Relaxed crystal structures

Sc6TeSe5 (P-6m2), relaxed in r2SCAN:
{"group": "P-6m2", "cell": {"a": 3.887, "c": 19.388}, "sites": [["Te", "1a", 0, 0, 0], ["Sc", "2i", "2/3", "1/3", 0.0981], ["Se", "2h", "1/3", "2/3", 0.175], ["Sc", "2g", 0, 0, 0.253], ["Se", "2i", "2/3", "1/3", 0.3359], ["Sc", "2h", "1/3", "2/3", 0.4165], ["Se", "1b", 0, 0, 0.5]]}

MgScSe2 (P4/mmm), no spin, relaxed in r2SCAN:
{"group": "P4/mmm", "cell": {"a": 3.858, "c": 5.527}, "sites": [["Sc", "1a", 0, 0, 0], ["Mg", "1d", 0.5, 0.5, 0.5], ["Se", "1c", 0.5, 0.5, 0], ["Se", "1b", 0, 0, 0.5]]}
